Relaxed crystal structures

ThPo (P-6m2), relaxed in PBEsol:
{"group": "P-6m2", "cell": {"a": 4.001, "c": 4.641}, "sites": [["Th", "1a", 0, 0, 0], ["Po", "1d", "1/3", "2/3", 0.5]]}
